Relaxed structures: amorphous SiO2/HfO2 with an oxide layer of 75% Be and 25% Zr

Each slab has the added oxide between SiO2 below and HfO2 above. Learned potentials melted, quenched and relaxed it. DFT then relaxed only its middle, for up to 12 steps.

A slab (Be6Hf24O106Si24Zr2), relaxed in r2SCAN:
162
Lattice="10.5 0 0 0 10.5 0 0 0 28" pbc="T T F"
O 3.003 5.303 5.237
O 2.218 7.992 5.27
O 0.328 6.162 5.47
O 0.389 10.054 5.507
O 3.007 0.001 5.8
O 3.948 2.685 5.791
Si 1.937 6.441 5.775
O 8.006 0.011 5.928
O 5.602 4.932 6.017
O 9.13 8.247 5.996
Si 1.809 9.397 6.032
Si 4.059 4.326 6.083
O 8.254 5.712 6.235
Si 9.542 6.713 6.348
Si 9.46 9.825 6.291
Si 3.913 1.186 6.509
O 5.473 0.71 6.665
Si 6.841 5.403 7.014
Si 6.946 0.243 7.171
O 2.064 6.485 7.4
O 3.537 4.511 7.564
O 1.465 8.93 7.595
O 6.519 6.773 7.838
O 9.767 10.467 7.781
O 10.076 6.903 7.875
O 3.166 1.264 7.955
O 6.835 9.361 8.041
O 7.665 1.368 8.123
O 7.048 4.171 8.07
Si 1.074 7.456 8.235
Si 9.141 1.09 8.797
Si 6.793 7.977 8.897
O 5.263 2.233 8.988
O 10.055 2.446 9.033
Si 3.562 4.59 9.192
Si 6.196 3.533 9.285
Si 3.726 1.844 9.357
O 5.304 8.003 9.559
O 2.908 3.192 9.707
O 5.113 4.688 9.685
O 1.312 7.692 9.809
O 2.749 5.675 10.02
O 7.954 7.839 9.982
O 9.103 0.804 10.423
O 7.126 3.076 10.54
Si 10.077 2.127 10.676
O 3.655 0.974 10.751
Si 2.266 6.945 10.881
Si 5.132 8.017 11.154
O 8.575 5.752 11.302
Si 7.757 7.133 11.439
O 0.853 1.584 11.533
O 9.652 3.405 11.533
O 3.562 7.719 11.473
O 6.169 6.847 11.716
O 5.722 9.391 11.675
O 5.064 2.762 12.063
Si 6.719 2.798 12.088
O 1.319 6.624 12.144
Si 4.065 1.48 12.242
Si 8.965 4.609 12.343
O 8.409 8.015 12.606
O 7.517 4.011 12.911
O 7.156 1.532 13.004
Si 1.188 1.566 13.109
Be 5.825 9.878 13.065
O 2.801 2.033 13.218
O 4.557 0.353 13.286
O 2.098 4.43 13.333
O 10.034 5.205 13.438
Si 1.119 5.705 13.454
O 1.316 0.098 13.816
O 0.095 2.221 14.122
Si 8.063 8.281 14.17
O 6.54 8.964 14.187
Zr 3.681 4.116 14.556
O 5.342 3.142 14.702
O 9.258 9.225 14.711
O 1.635 6.479 14.819
Hf 7.194 2.336 14.933
O 4.319 5.96 14.913
O 3.69 8.591 14.85
Zr 3.173 0.022 15.048
O 8.059 6.885 15
Be 3.128 7.144 15.109
O 8.54 3.694 15.319
Be 5.369 8.762 15.327
Hf 10.243 0.276 15.421
Be 10.124 3.169 15.422
O 5.123 10.323 15.708
O 8.29 0.927 15.855
O 0.096 4.539 16.1
Hf 8.684 5.52 16.274
O 1.586 10.367 16.348
O 3.089 4.384 16.511
O 5.782 7.765 16.55
O 10.419 2.092 16.585
O 3.536 1.634 16.66
O 3.023 7.079 16.845
O 6.472 2.36 16.935
O 10.165 6.909 16.919
O 6.753 5.204 16.988
Hf 1.388 5.741 17.02
Hf 4.863 5.877 16.974
Hf 5.341 0.717 17.426
Be 8.399 0.568 17.516
O 9.814 10.14 17.517
Be 1.101 0.241 17.877
O 7.11 10.167 17.859
Hf 3.149 2.985 18.194
O 8.721 4.414 18.216
Hf 10.21 3.013 18.317
Hf 6.467 8.367 18.339
Hf 6.807 3.591 18.406
O 1.42 4.213 18.42
O 4.821 4.307 18.366
Hf 10.169 8.294 18.365
O 4.623 9.573 18.428
Hf 3.059 8.349 18.463
O 8.456 1.802 18.731
O 8.284 7.495 18.73
O 1.438 9.45 18.683
O 1.375 1.604 18.755
O 1.353 6.948 18.819
O 4.832 6.988 18.823
O 4.76 1.849 18.96
O 3.097 2.937 20.492
O 6.594 2.937 20.488
O 10.095 2.939 20.489
O 3.097 8.184 20.475
O 6.601 8.188 20.474
O 10.104 8.185 20.473
O 3.099 0.409 20.679
O 6.598 0.411 20.683
O 10.1 0.411 20.677
O 3.101 5.655 20.675
O 6.599 5.658 20.667
O 10.099 5.657 20.672
Hf 1.349 1.526 20.971
Hf 4.848 1.526 20.975
Hf 8.35 1.526 20.972
Hf 1.351 6.772 20.955
Hf 4.849 6.774 20.954
Hf 8.35 6.775 20.953
Hf 3.099 4.19 22.073
Hf 6.598 4.193 22.068
Hf 10.097 4.191 22.071
Hf 3.099 9.433 22.063
Hf 6.6 9.435 22.064
Hf 10.101 9.434 22.06
O 1.345 2.892 22.445
O 4.85 2.895 22.448
O 8.347 2.897 22.444
O 1.349 8.136 22.431
O 4.853 8.142 22.426
O 8.352 8.142 22.426
O 1.349 0.078 22.492
O 4.846 0.082 22.498
O 8.352 0.083 22.493
O 1.349 5.335 22.489
O 4.85 5.339 22.489
O 8.346 5.341 22.487

A slab (Be6Hf24O106Si24Zr2), relaxed in r2SCAN:
162
Lattice="10.5 0 0 0 10.5 0 0 0 28" pbc="T T F"
O 2.867 2.865 5.444
O 5.545 3.432 5.41
O 0.218 3.483 5.405
O 0.972 0.906 5.542
O 7.656 1.917 5.479
O 0.403 8.743 5.599
O 8.999 10.304 5.598
O 10.279 6.094 5.716
O 8.203 4.44 5.815
Si 1.363 2.436 5.932
Si 7.058 3.302 6.027
O 2.228 7.192 6.128
Si 0.024 10.211 6.12
Si 9.795 4.607 6.166
Si 7.805 0.562 6.344
Si 4.264 2.882 6.29
Si 0.621 7.326 6.339
O 6.435 10.212 6.339
O 4.045 9.175 6.589
O 4.459 1.349 6.818
Si 3.308 7.849 7.137
Si 5.028 10.358 7.122
O 4.31 6.599 7.427
O 4.238 3.925 7.547
O 1.403 2.57 7.554
O 6.815 3.069 7.598
O 10.083 4.404 7.777
O 0.079 10.281 7.758
O 8.265 0.832 7.889
O 0.199 7.421 7.923
O 2.075 5.135 7.959
Si 3.682 5.298 8.181
Si 1.043 3.939 8.354
O 2.537 8.238 8.526
O 5.268 10.115 8.701
Si 9.358 0.05 8.81
Si 5.92 3.617 9.003
Si 1.108 7.862 9.189
O 5.127 2.264 9.45
O 4.889 4.96 9.382
O 8.537 9.425 9.664
O 9.918 1.195 9.833
Si 5.305 0.711 9.903
O 1.054 3.738 9.935
O 0.564 9.033 10.09
O 7.075 3.739 10.203
O 1.279 6.559 10.173
O 6.729 0.5 10.6
Si 7.53 9.616 10.952
O 4.187 0.653 11.07
O 6.581 8.358 11.238
Si 10.006 1.37 11.416
Si 1.42 3.74 11.499
Be 0.21 9.073 11.563
Si 7.539 3.322 11.694
O 2.987 3.539 11.775
Si 1.21 6.639 11.789
O 8.691 2.2 11.852
O 0.297 0.071 12.022
O 0.695 2.385 12.054
O 2.74 6.979 12.241
O 0.848 5.082 12.264
O 8.315 10.02 12.311
Zr 4.225 2.126 12.383
O 0.227 7.744 12.378
O 8.165 4.623 12.499
O 6.272 2.716 12.592
Be 6.294 7.923 12.633
Be 1.19 0.851 13.06
O 5.235 6.75 13.084
O 2.747 0.892 13.312
Si 3.72 7.359 13.424
Be 7.633 9.906 13.67
O 3.716 8.931 13.798
O 5.084 0.766 13.949
O 6.777 8.647 13.902
O 0.401 0.872 14.332
Zr 8.889 4.913 14.304
Si 3.673 10.479 14.333
O 4.499 3.476 14.376
Hf 5.388 5.25 14.626
O 3.388 6.431 14.729
O 7.067 4.071 14.828
O 7.676 0.483 14.914
Hf 6.32 2.118 14.859
O 9.952 3.334 14.882
O 8.108 6.634 15.006
Be 6.819 7.828 15.198
Si 0.292 2.035 15.35
O 3.296 0.154 15.849
O 5.678 6.907 15.889
O 1.66 2.385 16.188
O 5.086 2.068 16.482
O 10.177 5.631 16.459
O 7.3 8.666 16.517
O 10.025 1.321 16.629
O 4.818 4.848 16.644
O 9.804 8.749 16.724
O 2.384 5.083 16.785
Hf 3.62 6.759 16.752
Hf 8.477 10.413 16.757
O 7.654 2.143 16.899
Hf 3.335 3.334 16.932
Hf 8.655 6.949 16.979
O 4.116 8.691 17.104
O 7.841 4.892 17.199
Be 3.414 10.125 17.308
Si 8.207 3.419 17.775
O 1.849 7.217 17.865
Hf 0.812 5.311 18.026
O 1.887 10.366 18.029
Hf 5.862 8.658 18.106
Hf 0.78 1.6 18.206
Hf 0.614 8.771 18.245
O 7.037 10.433 18.2
Hf 5.896 1.655 18.266
Hf 6.039 5.23 18.294
O 7.115 6.987 18.419
O 1.811 3.33 18.472
O 9.674 3.359 18.479
O 4.514 0.089 18.59
O 4.599 6.728 18.634
O 4.482 3.333 18.671
O 9.898 6.928 18.691
O 9.801 10.47 18.692
O 7.029 3.388 18.909
O 0.427 1.668 20.314
O 5.676 1.667 20.312
O 0.429 5.168 20.315
O 5.679 5.169 20.314
O 0.428 8.667 20.313
O 5.678 8.667 20.314
O 3.149 1.666 20.508
O 8.4 1.665 20.507
O 3.149 5.164 20.509
O 8.4 5.164 20.509
O 3.15 8.663 20.509
O 8.4 8.665 20.509
Hf 4.263 3.414 20.797
Hf 9.515 3.414 20.797
Hf 4.265 6.914 20.798
Hf 9.514 6.915 20.797
Hf 4.263 10.415 20.796
Hf 9.513 10.415 20.796
Hf 1.678 1.663 21.897
Hf 6.927 1.663 21.897
Hf 1.678 5.163 21.9
Hf 6.928 5.163 21.899
Hf 1.678 8.662 21.899
Hf 6.928 8.662 21.898
O 0.381 3.417 22.271
O 2.824 3.413 22.323
O 5.632 3.417 22.269
O 8.074 3.413 22.322
O 0.381 6.918 22.273
O 2.823 6.911 22.322
O 5.631 6.917 22.273
O 8.072 6.912 22.321
O 0.382 10.417 22.271
O 2.823 10.413 22.32
O 5.631 10.418 22.27
O 8.073 10.413 22.32

A slab (Be6Hf24O106Si24Zr2), relaxed in r2SCAN:
162
Lattice="10.5 0 0 0 10.5 0 0 0 28" pbc="T T F"
O 1.528 5.65 5.32
O 10.086 7.745 5.419
O 2.357 2.89 5.521
O 7.409 8.107 5.508
O 4.692 8.739 5.461
O 2.846 0.21 5.569
O 0.362 1.265 5.595
O 3.949 4.829 5.945
O 2.122 8.178 5.94
Si 0.961 7.053 6.001
O 8.904 10.155 5.989
Si 1.901 1.433 6.083
Si 2.369 4.428 6.075
Si 8.849 8.543 6.14
O 8.444 2.309 6.221
O 6.804 4.389 6.233
Si 3.306 9.261 6.167
Si 5.981 8.136 6.271
Si 9.491 1.085 6.441
Si 5.364 5.053 6.715
O 5.612 6.641 6.754
Si 8.04 3.655 7.044
O 9.398 4.539 7.296
O 1.598 4.3 7.53
O 0.579 6.617 7.518
O 6.166 9.104 7.579
O 1.927 1.31 7.716
O 8.875 8.168 7.715
O 3.611 9.394 7.767
O 9.86 1.13 8.028
Si 0.256 5.11 8.034
O 5.057 4.369 8.145
O 7.438 3.297 8.521
Si 4.966 9.235 8.658
Si 0.757 1.27 8.832
O 8.188 6.088 9.245
Si 8.786 7.566 9.184
Si 6.025 3.662 9.251
O 4.722 7.84 9.485
O 0.401 5.221 9.616
O 5.049 10.416 9.758
O 0.846 0.012 9.894
O 0.797 2.541 9.878
O 5.307 2.514 10.028
O 10.2 7.698 10.014
O 7.743 8.503 9.985
O 2.279 7.133 10.339
O 6.267 4.813 10.54
Si 0.769 6.561 10.459
Be 7.61 5.746 10.585
Si 3.76 7.611 10.774
O 8.975 0.008 11.003
O 2.939 1.64 11.076
Be 4.219 2.458 11.074
Si 1.501 2.249 11.336
Si 7.847 9.394 11.294
Si 0.071 10.401 11.328
Si 4.921 10.15 11.367
O 3.752 9.033 11.597
O 4.466 6.448 11.658
O 6.323 9.46 11.746
Si 5.206 5.037 11.843
O 4.042 3.863 11.89
O 0.566 5.952 11.927
O 8.039 6.261 11.921
O 0.397 1.317 12.175
O 0.566 9.279 12.337
O 5.044 0.915 12.421
O 1.591 3.348 12.55
O 8.435 8.763 12.709
Be 2.948 3.85 13.05
O 5.932 4.867 13.243
Si 8.25 7.176 13.19
O 7.697 0.721 13.33
Si 0.581 6.168 13.498
Si 6.141 0.854 13.713
Be 8.471 10.014 13.796
O 9.719 6.979 13.913
O 1.773 7.123 13.946
Hf 0.273 2.925 14.312
O 0.585 4.808 14.314
O 7.124 7.227 14.286
Zr 0.888 8.865 14.325
O 5.862 2.199 14.557
O 3.268 4.089 14.567
O 5.839 10.101 14.71
Hf 5.241 4.002 14.879
O 9.516 9.806 14.878
O 2.429 9.832 14.951
O 9.1 3.381 15.151
Be 7.138 6.379 15.481
O 1.16 2.816 16.028
O 6.143 5.367 15.963
O 3.558 6.147 16.418
O 0.625 8.356 16.431
O 8.347 6.307 16.463
O 7.847 0.742 16.645
Hf 5.958 10.188 16.644
O 4.128 0.793 16.675
Hf 2.446 4.531 16.67
Hf 9.274 4.531 16.795
O 0.646 5.443 16.84
O 0.705 0.354 16.868
Zr 2.589 9.79 16.923
Hf 9.43 9.774 16.958
O 4.71 3.674 17.126
O 4.6 8.784 17.217
O 7.377 8.793 17.208
Be 6.057 4.703 17.396
O 7.363 3.793 17.597
Hf 0.814 1.87 18.124
O 9.697 3.047 18.101
Hf 4.047 7.035 18.075
Hf 0.721 7.084 18.097
Hf 4.133 2.022 18.203
Hf 7.891 1.956 18.212
O 2.404 3.145 18.207
Hf 7.895 7.162 18.236
O 2.385 8.274 18.317
O 9.57 8.329 18.421
O 5.996 0.974 18.544
O 5.966 6.009 18.515
O 2.534 0.632 18.673
O 9.459 0.59 18.68
O 2.457 5.757 18.662
O 9.431 5.798 18.694
O 0.728 1.791 20.307
O 4.229 1.79 20.309
O 7.731 1.792 20.308
O 0.731 7.039 20.306
O 4.23 7.04 20.304
O 7.729 7.042 20.306
O 0.733 4.514 20.503
O 4.231 4.513 20.504
O 7.731 4.515 20.502
O 0.736 9.765 20.505
O 4.232 9.763 20.504
O 7.731 9.765 20.503
Hf 2.484 0.378 20.794
Hf 5.982 0.379 20.793
Hf 9.483 0.378 20.791
Hf 2.482 5.628 20.791
Hf 5.982 5.629 20.79
Hf 9.482 5.628 20.789
Hf 0.732 3.042 21.892
Hf 4.232 3.043 21.893
Hf 7.732 3.043 21.892
Hf 0.733 8.292 21.891
Hf 4.231 8.291 21.891
Hf 7.731 8.293 21.891
O 9.482 1.746 22.264
O 2.48 1.75 22.263
O 5.981 1.75 22.263
O 2.482 4.191 22.321
O 5.982 4.19 22.318
O 9.482 4.188 22.314
O 2.484 7 22.261
O 5.98 6.999 22.261
O 9.48 6.997 22.261
O 2.482 9.44 22.323
O 5.981 9.44 22.319
O 9.482 9.437 22.314

A slab (Be6Hf24O106Si24Zr2), relaxed in r2SCAN:
162
Lattice="10.5 0 0 0 10.5 0 0 0 28" pbc="T T F"
O 2.196 9.582 5.167
O 3.457 1.497 5.306
O 4.907 9.695 5.325
O 3.56 4.339 5.549
O 2.229 6.995 5.452
O 10.252 8.343 5.682
Si 3.481 10.419 5.737
Si 1.383 8.343 5.885
O 7.583 8.795 5.937
Si 3.714 2.834 6.236
Si 2.72 5.62 6.215
O 10.402 2.577 6.447
Si 6.082 9.27 6.402
O 9.355 0.16 6.522
O 1.267 4.969 6.536
Si 9.071 9.065 6.593
O 5.261 2.635 6.756
O 6.335 0.138 7.217
Si 0.986 3.529 7.21
Si 9.438 1.567 7.303
O 2.467 2.821 7.333
O 5.471 8.047 7.265
O 3.37 10.364 7.377
O 7.912 2.169 7.455
O 3.667 6.087 7.462
O 1.453 8.596 7.491
Si 6.341 1.71 7.572
O 9.073 8.654 8.181
Si 4.519 7.212 8.274
Si 2.511 9.425 8.395
O 0.241 3.894 8.584
O 10.253 1.353 8.696
O 9.43 6.233 8.922
O 3.45 8.221 8.985
O 5.935 1.748 9.175
O 5.355 6.402 9.353
Si 9.249 7.77 9.475
O 1.813 10.29 9.53
Si 10.327 5.071 9.615
O 3.699 4.319 9.679
Si 0.862 1.058 9.823
Be 5.108 5.008 9.854
O 1.896 2.281 9.967
O 0.024 8.264 10.274
O 7.929 7.847 10.438
O 6.122 4.025 10.532
Si 5.813 2.489 10.604
Si 2.979 3.281 10.588
O 1.019 5.897 10.597
O 9.998 4.18 10.992
Be 1.044 7.517 11.049
O 0.113 0.837 11.21
O 4.194 2.257 11.21
O 6.649 1.669 11.813
O 2.196 3.933 11.875
Si 0.798 4.734 11.855
Si 8.119 8.236 11.984
O 8.608 9.788 12.056
O 1.693 8.027 12.308
Be 3.854 1.29 12.408
Si 9.793 0.301 12.468
O 9.202 7.205 12.61
O 4.658 0.046 12.666
Be 6.132 0.45 12.726
Be 7.771 2.449 12.654
O 6.795 8.224 12.919
O 9.024 1.598 13.118
O 0.426 5.41 13.244
O 7.567 3.783 13.275
O 0.312 10.072 13.489
O 3.128 1.6 13.691
Si 1.27 8.755 13.654
O 0.681 2.851 13.806
Si 9.95 6.534 13.863
O 6.556 0.037 14.173
Be 9.739 2.568 14.167
Si 6.855 8.935 14.403
Si 2.123 2.647 14.459
O 5.468 5.411 14.459
O 0.428 7.645 14.583
O 2.529 9.205 14.593
O 2.949 4.057 14.725
Zr 4.197 10.242 14.741
Hf 7.226 4.511 14.995
O 8.898 5.948 14.962
O 8.232 8.558 15.117
O 5.473 8.539 15.232
Si 4.371 4.59 15.312
O 8.849 2.952 15.377
O 5.342 3.256 15.592
O 1.887 1.841 15.838
O 4.417 0.529 16.613
O 4.068 5.586 16.637
O 7.04 6.2 16.709
Hf 8.837 7.378 16.662
O 0.177 6.364 16.973
O 7.165 3.76 17.172
Hf 5.458 7.492 17.199
O 3.59 8.459 17.155
O 0.051 8.842 17.156
Hf 8.898 2.62 17.308
O 0.171 3.75 17.259
Hf 1.703 7.653 17.319
O 7.186 8.563 17.444
Zr 5.516 2.295 17.478
O 7.425 1.177 17.564
O 3.587 3.124 17.597
Hf 1.653 2.382 17.675
O 10.269 1.267 17.853
Hf 3.76 10.101 18.53
O 2.061 6.16 18.61
O 8.826 6.302 18.628
O 2.091 0.722 18.688
Hf 3.695 4.856 18.656
Hf 7.153 5.136 18.684
Hf 0.127 5.159 18.655
Hf 0.215 10.071 18.717
Hf 7.036 10.082 18.72
O 5.364 6.188 18.787
O 5.289 0.857 18.961
O 5.5 3.665 19.147
O 8.869 3.736 19.143
O 1.855 8.777 19.08
O 5.339 8.827 19.082
O 1.822 3.764 19.244
O 8.889 9.371 19.235
O 0.143 4.875 20.826
O 3.642 4.873 20.827
O 7.144 4.875 20.826
O 0.142 10.123 20.808
O 3.639 10.122 20.808
O 7.141 10.122 20.81
O 3.647 2.349 21.016
O 0.144 2.352 21.017
O 7.146 2.351 21.018
O 0.143 7.596 21.009
O 3.644 7.597 21.011
O 7.143 7.596 21.01
Hf 1.896 3.465 21.312
Hf 5.395 3.465 21.313
Hf 8.894 3.467 21.312
Hf 1.894 8.714 21.293
Hf 5.394 8.713 21.292
Hf 8.894 8.712 21.293
Hf 0.145 0.876 22.396
Hf 3.645 0.875 22.396
Hf 7.146 0.876 22.397
Hf 0.143 6.133 22.406
Hf 3.643 6.134 22.407
Hf 7.143 6.133 22.407
O 1.895 2.026 22.832
O 5.397 2.026 22.835
O 8.895 2.025 22.834
O 1.892 4.841 22.781
O 5.393 4.841 22.781
O 8.892 4.841 22.782
O 1.892 7.282 22.826
O 5.393 7.283 22.828
O 8.893 7.282 22.828
O 1.895 10.088 22.761
O 5.392 10.088 22.759
O 8.897 10.086 22.761

A slab (Be6Hf24O106Si24Zr2), relaxed in r2SCAN:
162
Lattice="10.5 0 0 0 10.5 0 0 0 28" pbc="T T F"
O 2.8 1.732 5.177
O 3.78 4.45 5.27
O 2.109 9.531 5.41
O 5.702 6.305 5.525
O 2.849 6.98 5.602
Si 4.111 5.93 5.921
Si 3.501 2.99 5.959
O 8.087 7.658 5.995
Si 2.239 0.499 6.108
O 0.204 7.961 6.308
Si 1.842 8.138 6.251
O 4.866 2.257 6.449
O 8.111 5.045 6.398
Si 7.133 6.383 6.397
O 0.777 1.049 6.534
O 9.102 10.183 6.513
O 8.94 2.442 6.822
Si 9.228 8.556 6.765
Si 9.775 1.052 7.122
O 2.535 3.349 7.224
O 3.264 0.193 7.389
Si 8.142 3.76 7.423
O 4.159 5.885 7.545
O 6.579 3.515 7.701
O 2.259 8.384 7.82
Si 5.511 2.351 7.924
O 6.653 6.576 7.94
O 4.837 8.443 7.953
Si 3.508 9.333 8.283
Si 5.133 6.892 8.388
O 8.918 8.432 8.355
O 6.283 1.079 8.569
O 9.939 0.973 8.742
Si 2.794 3.078 8.793
O 8.663 4.085 8.934
O 4.367 2.756 8.992
O 1.889 1.801 9.203
O 2.447 4.242 9.844
Si 0.493 1.422 9.891
Si 8.526 8.585 9.911
O 3.39 9.656 9.858
O 5.146 6.747 9.974
Si 6.82 0.835 10.114
O 7.74 9.986 10.121
Si 7.946 3.771 10.348
O 7.658 2.2 10.467
O 6.644 4.734 10.465
O 7.651 7.319 10.486
O 0.023 2.66 10.795
O 9.887 8.472 10.758
O 0.655 0.231 10.924
Si 6.503 6.278 10.86
O 5.669 0.705 11.175
O 2.959 6.375 11.235
Si 2.447 4.899 11.344
Be 4.274 7.015 11.331
Si 3.227 9.5 11.481
O 8.822 4.341 11.587
Si 0.355 9.352 11.688
Si 10.289 3.768 11.923
O 0.896 4.899 11.86
O 4.399 8.458 11.948
O 1.843 8.739 11.87
O 5.736 6.449 12.262
O 3.366 0.344 12.371
Be 4.814 0.909 12.357
O 3.268 4.112 12.533
O 10.213 9.548 13.131
O 10.17 3.141 13.45
O 5.097 1.349 13.824
O 7.575 2.267 13.844
Hf 5.171 7.729 13.818
Be 6.114 2.432 14.128
O 3.419 6.61 14.253
O 6.574 9.027 14.26
Si 8.778 3.146 14.356
Zr 3.509 4.553 14.461
O 8.196 4.669 14.534
Be 2.621 7.916 14.47
O 3.663 9.056 14.535
O 5.604 3.831 14.7
Hf 3.506 0.577 14.829
O 1.42 0.653 14.938
O 8.659 0.08 15.049
O 1.523 4.669 15.035
O 6.098 6.358 14.951
Hf 0.051 9.602 15.046
O 3.067 2.615 15.14
O 1.213 7.873 15.081
Si 6.728 4.926 15.212
Si 7.691 9.308 15.348
Hf 1.116 2.783 15.565
O 8.778 8.121 15.673
O 9.47 2.572 15.751
Hf 1.554 6.462 16.602
O 3.334 5.237 16.719
O 4.015 0.414 16.784
O 7.055 4.715 16.797
O 7.086 9.879 16.77
O 10.27 0 16.934
O 10.217 5.308 16.869
Hf 8.46 1.121 17.052
O 6.603 1.893 17.241
O 2.723 7.962 17.329
Hf 8.723 6.726 17.374
O 1.388 3.052 17.526
O 6.734 7.192 17.52
O 0.154 7.638 17.58
Be 5.129 1.298 17.749
Be 5.443 6.729 18.218
O 8.729 2.793 18.33
Zr 3.449 9.463 18.329
O 4.731 2.782 18.356
Hf 6.744 3.615 18.405
Hf 3.332 4.207 18.379
Hf 10.296 4.11 18.463
Hf 10.311 9.351 18.541
Hf 6.764 9.003 18.576
O 4.943 8.072 18.805
O 8.611 8.13 18.817
O 5.266 0.138 18.918
O 8.57 0.132 18.9
O 1.591 5.291 18.906
O 5.13 5.324 18.867
O 8.63 5.334 18.95
O 1.64 10.255 18.963
O 3.361 4.145 20.588
O 6.861 4.144 20.59
O 10.361 4.146 20.592
O 3.362 9.393 20.589
O 6.861 9.394 20.59
O 10.36 9.395 20.588
O 3.361 1.421 20.785
O 6.862 1.421 20.787
O 10.361 1.422 20.786
O 3.361 6.671 20.787
O 6.863 6.671 20.786
O 10.363 6.673 20.783
Hf 1.61 0.309 21.071
Hf 5.111 0.308 21.073
Hf 8.61 0.31 21.073
Hf 1.611 5.559 21.074
Hf 5.111 5.559 21.074
Hf 8.612 5.558 21.074
Hf 3.362 2.894 22.172
Hf 6.861 2.896 22.174
Hf 10.362 2.895 22.174
Hf 3.362 8.145 22.173
Hf 6.863 8.143 22.173
Hf 10.362 8.144 22.172
O 1.614 4.189 22.546
O 5.107 4.189 22.547
O 8.608 4.191 22.548
O 1.61 9.439 22.544
O 5.111 9.439 22.547
O 8.61 9.439 22.546
O 1.61 1.748 22.597
O 5.111 1.748 22.598
O 8.612 1.75 22.599
O 1.61 6.998 22.599
O 5.112 6.998 22.598
O 8.614 6.998 22.599

A slab (Be6Hf24O106Si24Zr2), relaxed in r2SCAN:
162
Lattice="10.5 0 0 0 10.5 0 0 0 28" pbc="T T F"
O 2.996 5.014 5.033
O 5.366 3.873 5.434
O 5.246 6.572 5.373
Si 4.455 5.193 5.736
O 0.257 4.085 5.997
O 7.318 8.254 5.968
Si 1.819 4.564 6.1
O 7.016 1.911 6.172
O 10.146 8.079 6.322
Si 5.887 7.631 6.458
O 3.101 0.407 6.554
O 2.465 3.141 6.622
Si 5.922 2.995 6.694
O 4.772 8.794 6.711
O 1.563 6.036 6.764
Si 8.675 8.676 6.806
O 8.685 10.321 6.855
O 2.119 8.527 7.14
Si 8.118 1.306 7.206
Si 0.922 7.451 7.203
Si 3.167 1.871 7.302
O 9.255 2.443 7.317
Si 3.418 9.474 7.287
O 4.739 2.2 7.45
O 4.248 5.209 7.394
Si 10.026 3.853 7.451
O 6.521 4.073 7.785
O 6.17 6.789 7.832
O 9.201 5.213 7.851
O 8.483 7.932 8.232
Si 5.619 5.339 8.304
O 7.323 1.287 8.621
O 0.644 3.569 8.605
Si 9.276 6.598 8.75
O 0.328 7.123 8.696
O 2.486 1.594 8.757
O 3.622 9.763 8.89
Si 3.142 0.509 9.772
O 5.479 5.264 9.891
Si 7.97 1.769 10.048
O 8.975 3.032 10.029
Si 0.102 3.371 10.161
O 8.708 6.295 10.24
O 4.42 1.216 10.471
O 8.783 0.481 10.568
O 2.965 5.231 10.659
O 0.723 2.076 10.898
O 2.137 10.46 10.906
O 6.796 2.066 11.136
O 0.411 4.631 11.051
Si 4.447 5.07 11.134
O 9.181 8.582 11.36
Si 5.239 2.076 11.528
Be 1.739 5.157 11.551
Si 8.77 7.062 11.648
O 4.713 3.571 11.783
Si 9.132 10.101 11.848
Si 1.284 0.949 11.881
O 4.892 6.116 12.31
O 0.02 0.11 12.511
O 7.368 6.934 12.47
O 9.963 6.532 12.63
O 7.918 10.205 12.941
O 5.01 1.336 13.013
O 2.239 1.511 13.027
O 2.021 5.448 13.054
Si 5.931 6.923 13.217
O 5.42 8.47 13.499
Be 3.539 1.862 13.626
Zr 6.375 0.022 14.04
Si 9.813 6.045 14.132
O 9.095 4.607 14.236
Be 4.073 8.701 14.324
Si 2.345 6.22 14.364
O 2.915 7.716 14.388
O 5.916 6.211 14.725
O 8.787 7.11 14.814
O 7.199 1.673 14.899
O 3.578 2.298 15.145
O 0.696 6.094 15.115
O 4.472 10.053 15.151
Zr 8.487 3.136 15.348
O 3.281 5.333 15.43
O 9.953 9.497 15.418
O 10.118 1.953 15.458
O 7.268 9.202 15.619
Be 9.736 0.492 15.717
Be 3.837 0.873 15.748
Si 8.711 8.448 15.666
Be 3.228 3.733 15.873
Hf 5.154 5.954 16.496
O 7.159 3.709 16.873
O 1.823 3.855 16.949
O 4.143 7.66 16.986
O 4.461 3.949 17.064
O 9.708 4.007 17.064
O 1.511 0.465 17.191
O 4.199 0.875 17.233
O 9.19 7.901 17.164
O 9.456 0.532 17.282
Hf 0.597 5.638 17.328
O 6.56 7.252 17.296
O 1.372 7.518 17.32
O 6.647 0.509 17.397
Hf 5.731 9.135 17.363
Hf 0.494 2.25 17.479
Hf 5.782 2.299 17.605
Hf 0.387 9.273 17.615
Hf 3.187 4.036 18.736
Hf 8.345 4.014 18.698
Hf 3.023 7.49 18.694
Hf 8.171 0.43 18.799
Hf 2.976 0.508 18.765
O 1.903 5.638 18.834
Hf 8.045 7.278 18.784
O 1.985 2.297 18.94
O 9.744 5.834 18.938
O 7.15 9.136 18.894
O 7.216 2.31 19.044
O 1.93 9.263 19.012
O 9.797 2.343 19.135
O 7.186 5.534 19.069
O 4.367 5.815 19.057
O 4.472 9.289 19.054
O 4.546 2.393 19.222
O 9.733 9.382 19.237
O 3.358 0.553 20.831
O 8.609 0.553 20.82
O 3.359 4.032 20.829
O 8.61 4.03 20.821
O 3.372 7.542 20.826
O 8.622 7.542 20.816
O 0.639 0.544 21.026
O 5.887 0.543 21.025
O 0.639 4.037 21.027
O 5.888 4.037 21.025
O 0.65 7.54 21.017
O 5.898 7.541 21.013
Hf 4.771 2.291 21.316
Hf 10.023 2.289 21.31
Hf 4.783 5.79 21.307
Hf 10.035 5.788 21.303
Hf 4.782 9.291 21.309
Hf 10.035 9.29 21.301
Hf 2.113 0.541 22.417
Hf 7.366 0.542 22.409
Hf 2.114 4.037 22.416
Hf 7.366 4.037 22.409
Hf 2.12 7.539 22.41
Hf 7.372 7.54 22.401
O 0.965 2.289 22.839
O 3.409 2.292 22.798
O 6.218 2.291 22.838
O 8.659 2.291 22.789
O 0.976 5.793 22.834
O 3.417 5.789 22.78
O 6.227 5.795 22.83
O 8.667 5.789 22.772
O 0.975 9.287 22.833
O 3.417 9.293 22.781
O 6.228 9.288 22.831
O 8.668 9.293 22.77
